Relaxed point defects in Pd8In2S (P4/mmm)

Each is one defect in a periodic cell, named by the atoms that it adds and removes. Nearby atoms may have rearranged, and its site needn't be the most stable one. Unless it was free, the lattice is the bulk crystal's, which may come from another functional.

One In vacancy (In15Pd64S8), relaxed in r2SCAN:
87
Lattice="-7.975 -7.975 0 0 7.975 10.9491 -15.9499 15.9499 21.8982" pbc="T T T"
Pd -7.951 -5.981 1.47
Pd -5.981 -4.012 1.47
Pd -3.993 -2 1.452
Pd -1.988 0.005 1.452
Pd -7.953 -4.009 3.459
In -5.981 -2.022 3.489
Pd -3.988 0.001 3.456
In -1.965 1.994 3.489
Pd -9.964 -3.989 5.467
Pd -7.974 -1.999 5.467
Pd -5.981 -0.003 5.47
Pd -3.984 1.994 5.47
In -9.969 -1.994 7.454
Pd -7.976 -0.001 7.491
In -5.981 1.994 7.454
Pd -3.986 3.989 7.491
Pd -9.965 0.001 9.504
Pd -7.976 1.994 9.502
Pd -5.981 3.988 9.502
Pd -3.988 5.977 9.504
S -11.956 3.994 10.951
S -7.955 3.967 10.974
S -7.982 7.968 10.951
S -3.981 7.968 10.951
Pd -15.954 1.994 12.394
Pd -11.958 1.994 12.394
Pd -13.956 3.992 12.394
Pd -9.962 3.982 12.401
Pd -11.968 5.987 12.401
Pd -7.97 5.975 12.401
Pd -9.975 7.98 12.401
Pd -5.981 7.971 12.394
Pd -15.949 3.986 14.405
Pd -11.963 3.986 14.405
In -13.956 6.01 14.439
In -9.969 5.981 14.433
Pd -11.984 7.997 14.408
Pd -7.974 7.976 14.405
In -9.997 9.969 14.439
In -5.981 9.969 14.436
Pd -17.949 3.986 16.416
Pd -13.956 3.991 16.419
Pd -15.949 5.986 16.416
Pd -11.964 5.986 16.416
Pd -13.956 8.002 16.4
Pd -9.974 7.976 16.416
Pd -11.989 9.969 16.4
Pd -7.978 9.969 16.419
In -17.944 5.981 18.404
In -13.956 5.992 18.392
Pd -15.946 7.979 18.437
Pd -11.966 7.979 18.437
In -13.956 9.969 18.387
In -9.98 9.969 18.392
Pd -11.966 11.959 18.437
Pd -7.976 11.964 18.44
Pd -17.948 7.976 20.453
Pd -13.956 7.975 20.451
Pd -15.95 9.969 20.451
Pd -11.963 9.969 20.451
Pd -13.956 11.962 20.451
Pd -9.965 11.961 20.453
Pd -11.963 13.96 20.453
Pd -7.974 13.952 20.453
S -23.905 7.995 21.923
S -19.958 7.995 21.923
S -19.958 11.942 21.923
S -15.957 11.969 21.9
Pd -19.962 9.969 23.368
Pd -17.95 11.957 23.35
Pd -15.945 13.962 23.35
Pd -13.956 15.974 23.368
Pd -19.959 11.941 25.357
In -17.944 13.956 25.382
Pd -15.928 15.972 25.357
Pd -15.923 17.944 27.349
Pd -13.956 19.91 27.349
Pd -19.939 13.951 27.365
Pd -17.939 15.951 27.365
In -21.931 13.945 29.341
In -17.933 17.944 29.341
Pd -19.936 15.949 29.389
Pd -15.946 19.934 29.386
Pd -21.931 15.949 31.4
Pd -19.937 17.944 31.4
Pd -17.948 19.936 31.403
Pd -15.949 21.935 31.403

One Pd vacancy (In16Pd63S8), relaxed in r2SCAN:
87
Lattice="-7.975 -7.975 0 0 7.975 10.9491 -15.9499 15.9499 21.8982" pbc="T T T"
Pd -6.037 -4.027 1.442
Pd -3.987 -1.994 1.439
Pd -1.938 0.04 1.442
Pd -7.975 -3.986 3.449
Pd -3.962 0.003 3.446
In -5.981 -1.986 3.48
In -1.95 1.994 3.461
Pd -9.96 -3.984 5.464
Pd -7.975 -1.978 5.481
Pd -5.972 0.003 5.47
Pd -3.973 1.994 5.464
In -9.968 -1.986 7.461
Pd -7.975 0.016 7.5
In -5.974 1.994 7.462
Pd -3.976 3.988 7.484
Pd -9.979 0.017 9.504
Pd -5.971 3.97 9.504
Pd -3.987 5.981 9.499
Pd -7.975 1.994 9.559
S -11.953 3.993 10.949
S -3.997 3.993 10.949
S -3.978 7.97 10.949
S -7.975 3.989 10.965
S -7.975 7.967 10.95
Pd -15.95 1.994 12.396
Pd -11.938 1.994 12.394
Pd -9.913 3.948 12.391
Pd -13.948 3.975 12.398
Pd -11.962 5.981 12.388
Pd -7.975 5.995 12.406
Pd -9.976 7.988 12.398
Pd -5.973 7.988 12.398
Pd -15.95 3.976 14.412
Pd -11.937 3.984 14.395
In -13.956 5.974 14.429
In -9.969 5.989 14.429
Pd -11.988 7.978 14.395
Pd -7.975 7.987 14.412
In -9.98 9.969 14.441
In -5.97 9.969 14.441
Pd -15.95 5.965 16.43
Pd -11.962 5.981 16.413
Pd -13.965 7.972 16.413
Pd -9.978 7.978 16.419
Pd -11.977 9.969 16.413
Pd -7.975 9.969 16.429
Pd -9.978 11.959 16.419
Pd -5.972 11.959 16.419
In -17.943 5.973 18.41
In -13.957 5.973 18.41
Pd -15.95 7.963 18.443
Pd -11.973 7.974 18.433
In -13.964 9.969 18.404
In -9.976 9.969 18.411
Pd -7.975 11.947 18.45
Pd -11.973 11.963 18.433
Pd -11.983 9.969 20.446
Pd -11.962 13.956 20.448
Pd -17.938 7.969 20.453
Pd -13.962 7.969 20.453
Pd -15.95 9.969 20.451
Pd -9.979 11.945 20.453
Pd -13.962 11.968 20.453
Pd -7.975 13.929 20.468
S -15.95 11.971 21.899
S -15.95 15.948 21.914
S -11.972 15.945 21.898
Pd -19.962 9.969 23.343
Pd -17.951 11.95 23.347
Pd -14.012 15.99 23.341
Pd -15.95 13.942 23.356
Pd -19.963 11.959 25.344
Pd -15.95 15.948 25.347
In -17.944 13.949 25.378
In -14 17.944 25.359
Pd -21.94 11.966 27.362
Pd -19.937 13.956 27.363
Pd -17.935 15.947 27.362
Pd -15.95 17.944 27.364
In -21.932 13.964 29.359
Pd -19.926 15.949 29.382
In -17.935 17.944 29.353
Pd -15.95 19.949 29.392
Pd -21.921 15.967 31.402
Pd -19.917 17.944 31.395
Pd -17.938 19.943 31.402
Pd -15.95 21.958 31.418

One S vacancy (In16Pd64S7), relaxed in r2SCAN:
87
Lattice="-7.975 -7.975 0 0 7.975 10.9491 -15.9499 15.9499 21.8982" pbc="T T T"
S -3.987 -3.987 0
Pd -7.975 -6.018 1.414
Pd -5.981 -3.991 1.443
Pd -3.984 -1.994 1.443
Pd -1.957 0 1.414
Pd -7.975 -3.983 3.459
In -5.984 -1.991 3.483
Pd -3.992 0 3.459
In -1.982 1.982 3.462
Pd -7.975 -1.989 5.481
Pd -5.986 0 5.481
Pd -3.987 1.991 5.475
Pd -1.991 3.987 5.475
In -9.957 -1.982 7.487
Pd -7.975 0 7.533
In -5.993 1.982 7.487
Pd -3.987 3.987 7.482
Pd -9.932 0 9.535
Pd -7.975 1.957 9.535
Pd -5.981 3.984 9.506
Pd -3.984 5.981 9.506
S -7.975 3.879 10.949
S -11.962 3.987 10.949
S -7.975 7.975 10.949
S -3.879 7.975 10.949
Pd -15.95 2.004 12.38
Pd -11.959 1.994 12.393
Pd -13.956 3.991 12.393
Pd -9.969 3.984 12.393
Pd -11.966 5.981 12.393
Pd -7.975 5.971 12.38
Pd -9.978 7.975 12.38
Pd -5.971 7.975 12.38
Pd -15.95 3.983 14.408
Pd -11.962 3.987 14.416
In -13.967 5.993 14.411
In -9.966 5.984 14.432
Pd -11.958 7.975 14.408
Pd -7.975 7.975 14.397
In -9.966 9.966 14.432
In -5.984 9.966 14.432
Pd -15.95 5.986 16.417
Pd -11.962 5.984 16.424
Pd -13.961 7.975 16.417
Pd -9.964 7.975 16.43
Pd -11.962 9.966 16.424
Pd -7.975 9.964 16.43
Pd -9.966 11.962 16.424
Pd -5.984 11.962 16.424
In -17.941 5.984 18.415
In -13.959 5.984 18.415
Pd -15.95 7.975 18.45
Pd -11.967 7.975 18.439
In -13.959 9.966 18.415
In -9.957 9.957 18.436
Pd -11.962 11.962 18.431
Pd -7.975 11.967 18.439
Pd -17.953 7.975 20.467
Pd -13.946 7.975 20.467
Pd -15.95 9.978 20.467
Pd -11.959 9.969 20.455
Pd -13.956 11.966 20.455
Pd -9.969 11.959 20.455
Pd -7.975 13.946 20.467
Pd -11.966 13.956 20.455
S -15.95 12.071 21.898
S -12.071 15.95 21.898
Pd -19.941 9.969 23.342
Pd -17.944 11.966 23.342
Pd -15.95 13.993 23.312
Pd -13.993 15.95 23.312
Pd -15.95 15.95 25.314
Pd -19.937 11.962 25.365
In -17.932 13.967 25.36
In -13.967 17.932 25.36
Pd -19.937 13.959 27.373
Pd -17.939 15.95 27.366
Pd -15.95 17.939 27.366
Pd -13.959 19.937 27.373
In -21.942 13.967 29.385
Pd -19.933 15.95 29.388
In -17.941 17.941 29.364
Pd -15.95 19.933 29.388
Pd -21.968 15.95 31.433
Pd -19.941 17.944 31.404
Pd -17.944 19.941 31.404
Pd -15.95 21.968 31.433
